Relaxed structures from a DFT study of gaseous CF3OCF=CF2; name: perfluoro(methyl vinyl ether)

They can include metastable forms and fragments. An ion may have rearranged or come apart. Learned potentials proposed many of the starting structures.

The neutral form of the molecule with SMILES FC(F)=C(F)OC(F)(F)F (3 C, 6 F and 1 O atoms, singlet), relaxed in ωB97X-D3(BJ):
10
pbc="F F F"
F -1.596 1.356 -1.985
C -0.964 1.123 -0.859
F -1.568 1.649 0.182
C 0.165 0.438 -0.783
F 0.749 -0.063 -1.867
O 0.856 0.272 0.376
C 0.639 -0.904 1.057
F 1.421 -0.886 2.121
F -0.632 -1.015 1.446
F 0.932 -1.969 0.311

The cation of the molecule with SMILES FC(F)=C(F)OC(F)(F)F (3 C, 6 F and 1 O atoms, charge +1, doublet), relaxed in ωB97X-D3(BJ):
10
pbc="F F F"
F 2.875 -0.932 -0.188
C 1.935 -0.303 0.389
F 2.212 0.309 1.467
C 0.629 -0.286 -0.152
F 0.419 -0.922 -1.247
O -0.296 0.355 0.455
C -1.688 0.428 -0.086
F -2.317 1.153 0.776
F -2.149 -0.79 -0.151
F -1.62 0.988 -1.262

The anion of the molecule with SMILES FC(F)=C(F)OC(F)(F)F (3 C, 6 F and 1 O atoms, charge -1, doublet), relaxed in ωB97X-D3(BJ):
10
pbc="F F F"
F -1.442 1.848 -1.914
C -0.807 1.544 -0.734
F -1.77 1.54 0.245
C -0.06 0.287 -0.804
F 0.929 0.381 -1.787
O 0.66 0.133 0.451
C 0.617 -1.085 0.964
F 1.383 -1.101 2.082
F -0.613 -1.494 1.341
F 1.104 -2.053 0.156

The neutral form of the molecule with SMILES F[C](F)OC(F)=C(F)F (3 C, 5 F and 1 O atoms, doublet), relaxed in ωB97X-D3(BJ):
9
pbc="F F F"
F -0.067 2.036 -0.249
C 0.413 1.199 -1.166
F 1.425 1.736 -1.812
O 0.793 -0.012 -0.653
C -0.205 -0.761 -0.115
F -0.933 -1.441 -0.996
C -0.405 -0.874 1.186
F 0.29 -0.219 2.089
F -1.31 -1.665 1.716

The cation of the molecule with SMILES F[C](F)OC(F)=C(F)F (3 C, 5 F and 1 O atoms, charge +1, singlet), relaxed in ωB97X-D3(BJ):
9
pbc="F F F"
F 0.822 2.672 -0.622
C 0.524 1.479 -0.881
F 0.601 1.129 -2.087
O 0.18 0.741 0.058
C -0.201 -0.622 0.005
F -0.265 -1.15 -1.187
C -0.463 -1.21 1.17
F -0.374 -0.595 2.304
F -0.824 -2.444 1.24

The anion of the molecule with SMILES F[C](F)OC(F)=C(F)F (3 C, 5 F and 1 O atoms, charge -1, singlet), relaxed in ωB97X-D3(BJ):
9
pbc="F F F"
F 0.937 2.402 -0.33
C 0.157 1.439 -0.99
F 0.773 1.43 -2.254
O 0.804 0.167 -0.386
C -0.068 -0.728 -0.029
F -0.532 -1.561 -1.004
C -0.525 -0.954 1.194
F -0.182 -0.25 2.272
F -1.364 -1.947 1.527

The neutral form of the molecule with SMILES F[C]=C(F)OC(F)(F)F (3 C, 5 F and 1 O atoms, doublet), relaxed in ωB97X-D3(BJ):
9
pbc="F F F"
F 2.903 -0.596 0.772
C 1.876 -0.161 0.106
C 0.698 -0.713 -0.077
F 0.36 -1.9 0.43
O -0.267 -0.161 -0.864
C -1.164 0.672 -0.239
F -2.105 0.961 -1.122
F -0.582 1.803 0.163
F -1.719 0.096 0.828

The cation of the molecule with SMILES F[C]=C(F)OC(F)(F)F (3 C, 5 F and 1 O atoms, charge +1, triplet), relaxed in ωB97X-D3(BJ):
9
pbc="F F F"
F 2.893 -0.11 -0.758
C 2.184 -0.788 0.023
C 0.801 -0.591 0.259
F 0.229 -1.373 1.094
O 0.164 0.331 -0.342
C -1.308 0.583 -0.107
F -1.569 1.578 -0.883
F -1.45 0.872 1.154
F -1.943 -0.502 -0.442

The anion of the molecule with SMILES F[C]=C(F)OC(F)(F)F (3 C, 5 F and 1 O atoms, charge -1, singlet), relaxed in ωB97X-D3(BJ):
9
pbc="F F F"
F 2.831 -0.884 0.735
C 1.961 -0.041 -0.005
C 0.778 -0.648 -0.115
F 0.381 -1.885 0.336
O -0.291 -0.1 -0.856
C -1.151 0.671 -0.192
F -2.205 0.911 -1.004
F -0.66 1.868 0.168
F -1.642 0.106 0.932

The neutral form of the molecule with SMILES FC(F)=[C]OC(F)(F)F (3 C, 5 F and 1 O atoms, doublet), relaxed in ωB97X-D3(BJ):
9
pbc="F F F"
F 2.967 -0.464 0.301
C 1.671 -0.632 0.452
F 1.388 -1.115 1.65
C 0.787 -0.33 -0.469
O -0.527 -0.582 -0.491
C -1.36 0.52 -0.386
F -1.159 1.375 -1.384
F -1.167 1.16 0.764
F -2.6 0.068 -0.437

The cation of the molecule with SMILES FC(F)=[C]OC(F)(F)F (3 C, 5 F and 1 O atoms, charge +1, singlet), relaxed in ωB97X-D3(BJ):
9
pbc="F F F"
F 1.486 -2.116 1.338
C 1.471 -0.855 1.123
F 2.217 -0.135 1.874
C 0.527 -0.295 0.346
O 0.198 0.126 -0.75
C -1.255 0.725 -0.946
F -1.038 1.98 -1.141
F -1.917 0.473 0.136
F -1.689 0.097 -1.98

The anion of the molecule with SMILES FC(F)=[C]OC(F)(F)F (3 C, 5 F and 1 O atoms, charge -1, singlet), relaxed in ωB97X-D3(BJ):
9
pbc="F F F"
F 2.514 0.098 0.572
C 1.811 -0.108 -0.583
F 2.735 -0.287 -1.562
C 0.507 -0.145 -0.798
O -0.149 0.088 0.501
C -1.457 0.084 0.452
F -2.006 1.051 -0.326
F -1.94 0.3 1.707
F -2.015 -1.081 0.037
